Relaxed structures from a DFT study of F on Te's site at the coherent twin boundary on (111) in CdTe (F-43m)

They can include metastable forms and reference structures, such as a clean host or a free molecule. Learned potentials proposed many of the starting structures, and made any amorphous part.

A guest at one site (Cd120FTe119, charge +1), relaxed in r2SCAN:
240
Lattice="13.9106 -8.0313 0 0 16.0625 0 0 0 37.8799" pbc="T T T"
Cd 11.649 -4.013 0.013
Cd 0.045 0.014 0.005
Cd 2.36 12.076 0.013
Te 7.005 -4.012 2.819
Te 4.68 0.011 2.842
Te 9.319 0.007 2.816
Te 2.361 4.027 2.842
Te 7.001 4.029 2.817
Te 11.64 4.03 2.816
Te 4.677 8.048 2.816
Te 9.322 8.045 2.816
Te 0.04 8.052 2.819
Te 11.676 -4.022 2.868
Te 0.051 0.016 2.861
Te 2.366 12.103 2.868
Cd 7.005 -1.335 3.747
Cd 9.322 2.687 3.738
Cd 2.358 6.714 3.747
Cd 7 6.709 3.738
Cd 9.327 -5.341 3.751
Cd 11.637 -1.328 3.751
Cd 4.685 2.691 3.755
Cd 11.632 6.702 3.758
Cd 0.049 10.728 3.75
Cd 4.68 10.722 3.75
Cd 2.367 -1.285 3.85
Cd 0.083 2.673 3.851
Te 9.332 -5.339 6.603
Te 6.997 -1.348 6.596
Te 11.627 -1.322 6.602
Te 4.755 2.732 6.608
Te 9.341 2.69 6.586
Te 2.343 6.713 6.596
Te 7.011 6.725 6.586
Te 11.629 6.701 6.611
Te 0.053 10.731 6.603
Te 4.68 10.71 6.602
Te 2.371 -1.227 6.727
Te 0.135 2.646 6.727
Cd 11.65 -6.677 7.512
Cd 4.664 -2.679 7.508
Cd 7.047 1.328 7.518
Cd 11.649 1.356 7.544
Cd 0.024 5.359 7.509
Cd 4.685 5.418 7.518
Cd 9.304 5.358 7.54
Cd 7.011 9.391 7.544
Cd 0.054 13.408 7.512
Cd 9.316 -2.667 7.552
Cd 2.36 9.381 7.552
Cd 2.528 1.445 7.738
F 2.95 1.69 9.896
Te 4.715 -2.706 10.38
Te 9.295 -2.709 10.404
Te 6.944 1.294 10.362
Te 11.56 1.338 10.393
Te 4.603 5.347 10.362
Te 9.264 5.336 10.392
Te 13.857 5.337 10.382
Te 0.024 5.417 10.38
Te 6.95 9.324 10.393
Te 11.56 9.313 10.383
Te 2.312 9.385 10.404
Cd 4.557 2.619 11.094
Cd 7.014 -1.343 11.392
Cd 11.58 -1.319 11.36
Cd 13.875 2.641 11.36
Cd 9.232 2.666 11.353
Cd 6.935 6.644 11.353
Cd 2.355 6.727 11.392
Cd 11.55 6.656 11.421
Cd 4.658 10.67 11.36
Cd 9.235 10.677 11.361
Cd 13.409 -5.058 11.553
Cd 2.335 14.123 11.552
Te 4.55 2.616 13.982
Te 6.954 -1.368 14.209
Te 11.583 -1.367 14.195
Te 9.23 2.642 14.182
Te 13.888 2.664 14.194
Te 11.532 6.647 14.227
Te 2.302 6.69 14.209
Te 6.913 6.656 14.182
Te 4.617 10.698 14.194
Te 9.26 10.679 14.194
Te 13.904 -5.383 14.252
Te 2.299 14.716 14.251
Cd 4.662 0.021 15.127
Cd 6.857 3.948 15.056
Cd 2.359 4.011 15.127
Cd 11.554 -4.03 15.19
Cd 9.27 -0.024 15.161
Cd 13.885 -0.011 15.162
Cd 11.549 3.956 15.165
Cd 4.624 8.024 15.16
Cd 9.21 8.007 15.165
Cd 13.83 7.974 15.165
Cd 2.296 12.006 15.19
Cd 6.942 12.014 15.162
Te 6.908 3.978 17.905
Te 11.573 -4.038 18.006
Te 4.621 -0.01 17.954
Te 9.26 -0.018 17.988
Te 13.896 -0.017 17.989
Te 2.31 3.992 17.954
Te 11.564 3.988 17.989
Te 4.623 8.014 17.988
Te 9.245 8.006 17.989
Te 13.893 8.011 17.987
Te 2.298 12.027 18.006
Te 6.942 12.028 17.989
Cd 13.906 -2.698 18.929
Cd 2.308 1.323 18.931
Cd 6.937 1.327 18.928
Cd 4.627 5.33 18.927
Cd 9.219 5.313 18.904
Cd 13.879 5.331 18.945
Cd 11.566 9.339 18.945
Cd 4.625 13.377 18.929
Cd 9.253 -2.69 18.951
Cd 11.577 1.314 18.953
Cd 2.305 9.344 18.951
Cd 6.935 9.354 18.953
Te 9.251 5.332 21.742
Te 9.266 -2.689 21.779
Te 13.908 -2.695 21.761
Te 2.31 1.325 21.76
Te 6.944 1.327 21.758
Te 11.584 1.323 21.78
Te 4.629 5.337 21.757
Te 13.897 5.34 21.773
Te 2.311 9.356 21.779
Te 6.945 9.357 21.78
Te 11.581 9.352 21.773
Te 4.628 13.379 21.761
Cd 13.902 -5.37 22.719
Cd 11.592 -1.356 22.723
Cd 6.946 -1.347 22.721
Cd 4.628 2.663 22.718
Cd 9.261 2.665 22.72
Cd 13.903 2.664 22.728
Cd 2.314 6.676 22.721
Cd 6.946 6.675 22.719
Cd 11.567 6.67 22.713
Cd 4.629 10.704 22.723
Cd 9.265 10.695 22.728
Cd 2.308 14.712 22.719
Te 11.589 6.682 25.548
Te 6.957 -1.344 25.555
Te 11.598 -1.347 25.557
Te 0.003 2.669 25.553
Te 4.638 2.669 25.552
Te 9.274 2.67 25.553
Te 2.322 6.684 25.554
Te 6.957 6.684 25.553
Te 0.002 10.702 25.56
Te 4.64 10.705 25.557
Te 9.277 10.701 25.56
Te 2.32 14.718 25.553
Cd 11.597 -4.024 26.51
Cd 4.639 -0.006 26.51
Cd 9.278 -0.008 26.506
Cd 2.321 4.008 26.51
Cd 6.956 4.008 26.507
Cd 11.593 4.008 26.51
Cd 0.006 8.024 26.511
Cd 4.64 8.026 26.506
Cd 9.276 8.022 26.51
Cd 13.909 8.022 26.503
Cd 2.321 12.043 26.51
Cd 6.959 12.042 26.511
Te 0.016 -0.001 29.347
Te 9.29 -0.002 29.349
Te 6.969 4.014 29.349
Te 4.652 8.032 29.349
Te 6.973 -4.016 29.354
Te 11.61 -4.017 29.352
Te 4.655 -0.002 29.353
Te 2.334 4.017 29.353
Te 11.607 4.016 29.352
Te 0.017 8.032 29.354
Te 9.29 8.029 29.352
Te 2.335 12.048 29.352
Cd 9.292 -5.356 30.297
Cd 2.334 -1.337 30.297
Cd 6.974 -1.34 30.302
Cd 11.609 -1.339 30.296
Cd 0.018 2.675 30.297
Cd 4.652 2.676 30.297
Cd 9.288 2.675 30.294
Cd 2.335 6.695 30.302
Cd 6.97 6.692 30.294
Cd 11.61 6.693 30.299
Cd 0.016 10.71 30.297
Cd 4.653 10.709 30.296
Te 9.306 -5.352 33.139
Te 2.348 -1.332 33.139
Te 6.989 -1.338 33.144
Te 11.622 -1.334 33.137
Te 0.03 2.683 33.139
Te 4.664 2.682 33.138
Te 9.298 2.681 33.134
Te 2.345 6.705 33.144
Te 6.98 6.696 33.134
Te 11.623 6.7 33.14
Te 0.028 10.719 33.139
Te 4.665 10.715 33.137
Cd 11.626 -6.686 34.085
Cd 4.666 -2.671 34.081
Cd 9.31 -2.677 34.087
Cd 2.347 1.344 34.084
Cd 6.982 1.341 34.078
Cd 11.62 1.346 34.071
Cd 0.029 5.36 34.081
Cd 4.662 5.359 34.078
Cd 9.302 5.36 34.069
Cd 2.346 9.384 34.087
Cd 6.985 9.374 34.071
Cd 0.032 13.395 34.085
Te 11.64 -6.683 36.933
Te 4.678 -2.667 36.928
Te 9.329 -2.679 36.934
Te 2.357 1.348 36.931
Te 6.989 1.344 36.924
Te 11.628 1.351 36.915
Te 0.04 5.366 36.928
Te 4.669 5.363 36.924
Te 9.311 5.363 36.914
Te 2.355 9.401 36.934
Te 6.994 9.377 36.915
Te 0.043 13.404 36.933
Cd 9.313 0.006 37.848
Cd 6.993 4.025 37.849
Cd 11.631 4.029 37.848
Cd 4.672 8.044 37.848
Cd 9.315 8.041 37.849
Cd 7 -4.009 37.851
Cd 4.672 0.007 37.87
Cd 2.353 4.024 37.87
Cd 0.038 8.048 37.851

A guest at one site (Cd120FTe119, charge +1), relaxed in r2SCAN:
240
Lattice="13.9106 -8.0313 0 0 16.0625 0 0 0 37.8799" pbc="T T T"
Te 11.596 -4.02 2.822
Te 4.646 -0.001 2.832
Te 9.28 -0.003 2.818
Te 2.331 4.009 2.832
Te 6.961 4.008 2.832
Te 11.604 4.013 2.821
Te 0.006 8.03 2.822
Te 4.647 8.028 2.82
Te 9.287 8.027 2.823
Te 2.329 12.037 2.823
Te 6.964 12.039 2.822
Te 0.009 16.056 2.82
Cd 0.005 2.671 3.746
Cd 2.326 6.693 3.746
Cd 6.967 6.691 3.748
Cd 2.326 14.715 3.748
Cd 6.966 -1.348 3.751
Cd 11.597 -1.341 3.751
Cd 4.646 2.672 3.777
Cd 9.287 2.673 3.751
Cd 11.603 6.687 3.762
Cd 0.009 10.706 3.762
Cd 4.648 10.702 3.762
Cd 9.281 10.702 3.762
Te 13.908 -5.359 6.596
Te 6.969 -1.358 6.601
Te 11.592 -1.338 6.6
Te 4.65 2.67 6.645
Te 9.298 2.676 6.601
Te 2.322 6.699 6.596
Te 6.976 6.691 6.598
Te 11.611 6.687 6.611
Te 0.011 10.71 6.611
Te 4.652 10.695 6.612
Te 9.278 10.698 6.611
Te 2.331 14.708 6.598
Cd 2.301 1.317 7.518
Cd 6.999 1.314 7.522
Cd 0.003 5.353 7.511
Cd 4.647 5.381 7.518
Cd 9.29 5.351 7.54
Cd 4.648 13.373 7.541
Cd 9.288 -2.691 7.552
Cd 11.611 1.333 7.552
Cd 2.326 9.373 7.551
Cd 6.966 9.358 7.564
Cd 11.594 9.362 7.551
Cd 0.016 13.383 7.564
Te 9.286 -2.695 10.406
Te 13.885 -2.661 10.369
Te 2.269 1.298 10.396
Te 7.037 1.292 10.397
Te 11.615 1.338 10.407
Te 4.648 5.418 10.396
Te 9.301 5.361 10.397
Te 6.967 9.34 10.421
Te 2.328 9.37 10.405
Te 11.598 9.362 10.405
Te 0.032 13.391 10.421
Te 4.645 13.359 10.397
Cd 4.656 2.667 10.663
Cd 13.887 -5.309 11.314
Cd 2.268 6.691 11.314
Cd 6.956 -1.399 11.357
Cd 11.575 -1.328 11.369
Cd 9.327 2.708 11.357
Cd 7.012 6.682 11.404
Cd 11.622 6.689 11.361
Cd 0.015 10.712 11.363
Cd 4.656 10.686 11.361
Cd 9.279 10.694 11.363
Cd 2.357 14.681 11.404
Te 13.871 -5.403 14.165
Te 11.65 -1.371 14.203
Te 7.001 -1.326 14.186
Te 2.467 -1.191 14.23
Te 9.286 2.632 14.186
Te 6.903 6.491 14.23
Te 11.6 6.694 14.198
Te 2.341 6.752 14.165
Te 9.23 10.642 14.202
Te 4.64 10.701 14.198
Te 0.035 10.781 14.202
F 5.315 2.286 14.732
Cd 11.533 -4.063 15.144
Cd 9.214 7.935 15.142
Cd 0.012 8.108 15.144
Cd 2.372 12.148 15.142
Cd 6.947 -4.007 15.153
Cd 9.341 -0.038 15.151
Cd 4.832 0.179 15.195
Cd 6.898 3.758 15.194
Cd 11.581 4.02 15.153
Cd 4.705 8.029 15.169
Cd 0.037 16.005 15.169
Cd 1.798 4.317 15.361
Te 6.959 -4.006 17.984
Te 11.593 -4.019 17.978
Te 4.651 0.038 18.003
Te 9.275 0 17.986
Te 2.33 4.009 18.05
Te 6.93 3.985 18.003
Te 11.586 4.008 17.984
Te 0.004 8.032 17.978
Te 9.255 8.017 17.974
Te 13.891 8.023 17.99
Te 4.634 8.053 17.99
Te 2.321 12.07 17.974
Cd 4.642 -2.662 18.927
Cd 9.278 -2.673 18.944
Cd 11.591 1.333 18.944
Cd 9.263 5.342 18.927
Cd 13.902 5.344 18.947
Cd 2.308 9.394 18.935
Cd 6.961 9.383 18.948
Cd 11.565 9.367 18.935
Cd 13.89 -2.665 18.971
Cd 2.296 1.293 18.959
Cd 6.973 1.328 19.002
Cd 4.665 5.397 18.959
Te 4.636 -2.668 21.761
Te 9.275 -2.681 21.774
Te 13.903 -2.673 21.79
Te 2.315 1.342 21.781
Te 6.965 1.333 21.816
Te 11.596 1.34 21.774
Te 4.633 5.355 21.781
Te 9.265 5.35 21.761
Te 13.908 5.354 21.775
Te 2.319 9.378 21.765
Te 6.954 9.372 21.775
Te 11.586 9.365 21.765
Cd 9.274 -5.356 22.73
Cd 13.899 -5.358 22.727
Cd 6.956 -1.354 22.739
Cd 11.581 -1.332 22.737
Cd 4.638 2.676 22.733
Cd 9.287 2.684 22.74
Cd 2.316 6.705 22.727
Cd 6.956 6.695 22.728
Cd 11.583 6.688 22.719
Cd 0.002 10.709 22.73
Cd 4.637 10.719 22.719
Cd 2.317 14.722 22.728
Te 9.274 -5.356 25.56
Te 13.908 -5.355 25.557
Te 2.318 -1.339 25.558
Te 6.956 -1.343 25.568
Te 11.591 -1.338 25.565
Te 4.635 2.678 25.563
Te 9.278 2.679 25.568
Te 2.318 6.695 25.557
Te 6.955 6.693 25.558
Te 11.591 6.691 25.552
Te 0.002 10.709 25.56
Te 4.637 10.71 25.552
Cd 11.591 -4.017 26.515
Cd 4.636 -0.001 26.514
Cd 9.273 0 26.518
Cd 2.316 4.017 26.511
Cd 6.955 4.017 26.514
Cd 11.596 4.018 26.517
Cd 0 8.033 26.515
Cd 4.637 8.034 26.51
Cd 9.275 8.029 26.513
Cd 13.908 8.029 26.51
Cd 2.321 12.046 26.513
Cd 6.955 12.042 26.517
Te 6.957 -4.018 29.356
Te 11.595 -4.017 29.354
Te 0.001 -0.002 29.351
Te 4.638 -0.001 29.353
Te 9.276 -0.001 29.357
Te 2.32 4.015 29.351
Te 6.957 4.015 29.353
Te 11.596 4.015 29.356
Te 0.003 8.03 29.354
Te 4.639 8.031 29.35
Te 9.276 8.029 29.352
Te 2.322 12.046 29.352
Cd 9.277 -5.357 30.299
Cd 2.32 -1.34 30.298
Cd 6.956 -1.34 30.3
Cd 11.595 -1.34 30.3
Cd 0.003 2.675 30.299
Cd 4.638 2.676 30.298
Cd 9.276 2.677 30.299
Cd 2.322 6.692 30.298
Cd 6.957 6.692 30.298
Cd 11.595 6.692 30.301
Cd 0.004 10.707 30.299
Cd 4.639 10.707 30.301
Te 9.278 -5.357 33.136
Te 2.322 -1.341 33.136
Te 6.959 -1.341 33.138
Te 11.598 -1.342 33.138
Te 0.005 2.674 33.137
Te 4.641 2.675 33.136
Te 9.278 2.675 33.138
Te 2.323 6.69 33.137
Te 6.959 6.69 33.136
Te 11.595 6.69 33.139
Te 0.005 10.706 33.136
Te 4.641 10.707 33.138
Cd 11.597 -6.695 34.076
Cd 4.64 -2.678 34.08
Cd 9.278 -2.68 34.076
Cd 2.324 1.336 34.078
Cd 6.959 1.336 34.077
Cd 11.597 1.336 34.076
Cd 0.006 5.351 34.08
Cd 4.642 5.351 34.078
Cd 9.277 5.351 34.08
Cd 2.323 9.367 34.076
Cd 6.96 9.367 34.076
Cd 0.005 13.383 34.077
Te 11.599 -6.696 36.919
Te 4.643 -2.678 36.924
Te 9.28 -2.681 36.918
Te 2.326 1.335 36.922
Te 6.96 1.336 36.92
Te 11.598 1.336 36.918
Te 0.009 5.349 36.924
Te 9.278 5.349 36.923
Te 4.644 5.35 36.922
Te 2.325 9.366 36.918
Te 6.963 9.366 36.919
Te 0.008 13.381 36.919
Cd 6.962 -4.02 37.855
Cd 11.598 -4.019 37.856
Cd 0.006 -0.005 37.854
Cd 4.644 -0.001 37.863
Cd 9.28 -0.003 37.852
Cd 2.328 4.01 37.863
Cd 6.959 4.01 37.863
Cd 11.599 4.013 37.855
Cd 0.006 8.028 37.855
Cd 4.644 8.029 37.854
Cd 9.282 8.028 37.856
Cd 2.326 12.042 37.857

A guest at one site (Cd120FTe119, charge +1), relaxed in r2SCAN:
240
Lattice="13.9106 -8.0313 0 0 16.0625 0 0 0 37.8799" pbc="T T T"
Te 11.57 -4.004 2.813
Te 0 -0.001 2.825
Te 4.636 -0.001 2.825
Te 9.281 -0.002 2.826
Te 13.908 0.006 2.826
Te 2.318 4.015 2.825
Te 6.977 4.028 2.812
Te 11.587 4.009 2.826
Te 4.639 8.038 2.826
Te 9.266 8.03 2.826
Te 2.318 12.022 2.813
Te 6.959 12.04 2.826
Cd 13.883 -5.339 3.716
Cd 6.962 -1.343 3.743
Cd 4.664 2.692 3.715
Cd 2.318 6.7 3.743
Cd 11.585 6.688 3.743
Cd 2.318 14.692 3.716
Cd 11.599 -1.334 3.776
Cd 9.274 2.668 3.776
Cd 13.903 2.681 3.776
Cd 6.948 6.697 3.776
Cd 4.644 10.712 3.777
Cd 9.273 10.7 3.776
Te 13.851 -5.322 6.589
Te 6.985 -1.357 6.596
Te 11.61 -1.34 6.627
Te 4.695 2.71 6.589
Te 9.264 2.66 6.627
Te 13.902 2.691 6.627
Te 2.318 6.725 6.596
Te 6.937 6.691 6.627
Te 11.563 6.674 6.596
Te 4.645 10.722 6.627
Te 9.282 10.692 6.627
Te 2.318 14.655 6.589
Cd 2.318 1.337 6.871
Cd 4.688 -2.67 7.582
Cd 9.3 -2.694 7.569
Cd 6.974 1.288 7.581
Cd 11.592 1.337 7.585
Cd 9.248 5.337 7.569
Cd 0.033 5.393 7.582
Cd 4.604 5.393 7.582
Cd 13.859 5.361 7.582
Cd 11.573 9.319 7.582
Cd 2.318 9.398 7.57
Cd 6.955 9.368 7.585
Te 11.745 -6.703 10.421
Te 9.297 -2.693 10.412
Te 4.567 -2.544 10.421
Te 6.803 1.329 10.421
Te 11.592 1.336 10.43
Te 0.082 5.224 10.421
Te 4.554 5.223 10.421
Te 9.25 5.338 10.412
Te 2.319 9.395 10.413
Te 6.955 9.367 10.43
Te 0.07 13.519 10.421
F 2.319 1.336 11.111
Cd 9.345 -5.39 11.343
Cd 11.656 -1.386 11.342
Cd 9.202 2.641 11.342
Cd 6.891 6.644 11.342
Cd 0.007 10.785 11.343
Cd 4.63 10.784 11.343
Cd 6.978 -1.354 11.362
Cd 2.319 -1.064 11.423
Cd 0.238 2.537 11.424
Cd 4.398 2.537 11.424
Cd 2.318 6.716 11.362
Cd 11.57 6.677 11.362
Te 2.319 -1.282 14.22
Te 6.965 -1.346 14.195
Te 11.614 -1.346 14.176
Te 0.051 2.646 14.22
Te 4.587 2.645 14.22
Te 9.259 2.659 14.176
Te 13.905 2.696 14.176
Te 2.319 6.701 14.195
Te 6.934 6.685 14.176
Te 11.583 6.685 14.195
Te 4.644 10.727 14.176
Te 9.289 10.69 14.176
Cd 6.975 -4.024 15.142
Cd 11.604 -4.024 15.112
Cd 9.289 -0.016 15.142
Cd 6.944 4.006 15.112
Cd 11.574 4.007 15.142
Cd 0.004 8.049 15.142
Cd 4.634 8.049 15.142
Cd 9.259 8.016 15.142
Cd 2.319 12.058 15.112
Cd 4.668 -0.02 15.205
Cd 2.319 4.049 15.204
Cd 13.88 8.011 15.205
Te 6.963 -4.021 17.973
Te 11.603 -4.023 17.95
Te 4.644 -0.005 18.017
Te 9.281 -0.006 17.972
Te 2.319 4.023 18.017
Te 6.944 4.008 17.95
Te 11.584 4.011 17.972
Te 0.001 8.039 17.972
Te 4.636 8.039 17.972
Te 9.266 8.026 17.972
Te 13.903 8.026 18.017
Te 2.318 12.059 17.95
Cd 9.286 -2.685 18.921
Cd 13.898 -2.666 18.936
Cd 2.318 1.338 18.946
Cd 6.973 1.343 18.936
Cd 11.592 1.338 18.935
Cd 9.261 5.346 18.92
Cd 13.906 5.336 18.937
Cd 4.65 5.366 18.936
Cd 2.318 9.384 18.92
Cd 6.955 9.369 18.935
Cd 11.575 9.374 18.936
Cd 4.641 13.367 18.937
Te 11.588 -6.69 21.766
Te 9.277 -2.679 21.755
Te 13.907 -2.674 21.766
Te 2.319 1.339 21.776
Te 6.96 1.341 21.767
Te 11.592 1.338 21.766
Te 4.642 5.357 21.767
Te 9.271 5.352 21.754
Te 2.319 9.374 21.754
Te 6.956 9.37 21.766
Te 0 13.38 21.767
Te 4.638 13.38 21.767
Cd 9.271 -5.351 22.719
Cd 13.907 -5.352 22.716
Cd 6.959 -1.34 22.708
Cd 11.588 -1.338 22.718
Cd 4.64 2.679 22.715
Cd 9.277 2.68 22.718
Cd 2.319 6.697 22.707
Cd 6.96 6.694 22.719
Cd 11.589 6.691 22.707
Cd 0.001 10.704 22.718
Cd 4.636 10.704 22.719
Cd 2.319 14.72 22.716
Te 6.956 -1.338 25.545
Te 2.319 6.695 25.544
Te 11.592 6.694 25.545
Te 9.273 -5.352 25.552
Te 2.319 -1.339 25.551
Te 11.591 -1.337 25.552
Te -0.001 2.679 25.551
Te 4.638 2.679 25.551
Te 9.275 2.679 25.552
Te 6.957 6.694 25.552
Te 0.001 10.708 25.552
Te 4.637 10.708 25.552
Cd 6.954 -4.013 26.501
Cd 11.592 -4.014 26.503
Cd -0.001 0.001 26.498
Cd 4.638 0.001 26.499
Cd 9.272 0.001 26.501
Cd 2.319 4.018 26.498
Cd 6.956 4.017 26.503
Cd 11.594 4.018 26.501
Cd 0.001 8.031 26.501
Cd 4.636 8.031 26.501
Cd 9.276 8.033 26.501
Cd 2.319 12.047 26.503
Te 6.955 -4.013 29.346
Te 11.593 -4.013 29.347
Te 0.001 0.003 29.343
Te 4.637 0.003 29.344
Te 9.273 0.002 29.345
Te 2.318 4.017 29.343
Te 6.955 4.018 29.347
Te 11.592 4.018 29.345
Te 0 8.033 29.346
Te 4.636 8.033 29.345
Te 9.274 8.033 29.346
Te 2.319 12.049 29.347
Cd 9.274 -5.352 30.288
Cd 2.319 -1.336 30.288
Cd 6.954 -1.335 30.287
Cd 11.592 -1.336 30.288
Cd 0.001 2.679 30.288
Cd 4.636 2.679 30.289
Cd 9.274 2.679 30.288
Cd 2.318 6.694 30.288
Cd 6.955 6.695 30.288
Cd 11.594 6.696 30.288
Cd 0 10.711 30.288
Cd 4.637 10.711 30.288
Te 9.274 -5.352 33.131
Te 2.319 -1.337 33.132
Te 6.954 -1.336 33.13
Te 11.593 -1.337 33.131
Te 0 2.679 33.132
Te 4.637 2.679 33.132
Te 9.274 2.679 33.131
Te 2.319 6.693 33.13
Te 6.956 6.694 33.131
Te 11.594 6.696 33.13
Te 0.001 10.711 33.131
Te 4.637 10.71 33.131
Cd 11.592 -6.691 34.071
Cd 4.637 -2.675 34.07
Cd 9.272 -2.674 34.066
Cd 2.319 1.341 34.069
Cd 6.956 1.34 34.071
Cd 11.593 1.341 34.067
Cd 0 5.356 34.071
Cd 4.637 5.357 34.071
Cd 9.276 5.357 34.066
Cd 2.319 9.37 34.066
Cd 6.956 9.372 34.067
Cd 0.001 13.387 34.071
Te 11.591 -6.693 36.919
Te 4.638 -2.678 36.919
Te 9.268 -2.673 36.913
Te 2.319 1.339 36.917
Te 6.957 1.339 36.919
Te 11.592 1.339 36.914
Te 0 5.356 36.919
Te 4.638 5.357 36.919
Te 9.28 5.358 36.913
Te 2.319 9.364 36.913
Te 6.955 9.37 36.914
Te -0.001 13.385 36.919
Cd 11.587 -4.012 37.84
Cd 4.637 0 37.85
Cd 2.319 4.016 37.85
Cd 6.962 4.02 37.84
Cd 2.319 12.041 37.84
Cd 0 0 37.85
Cd 9.277 0.001 37.855
Cd 13.908 0.003 37.855
Cd 11.592 4.013 37.855
Cd 4.64 8.034 37.855
Cd 9.271 8.033 37.855
Cd 6.956 12.044 37.855
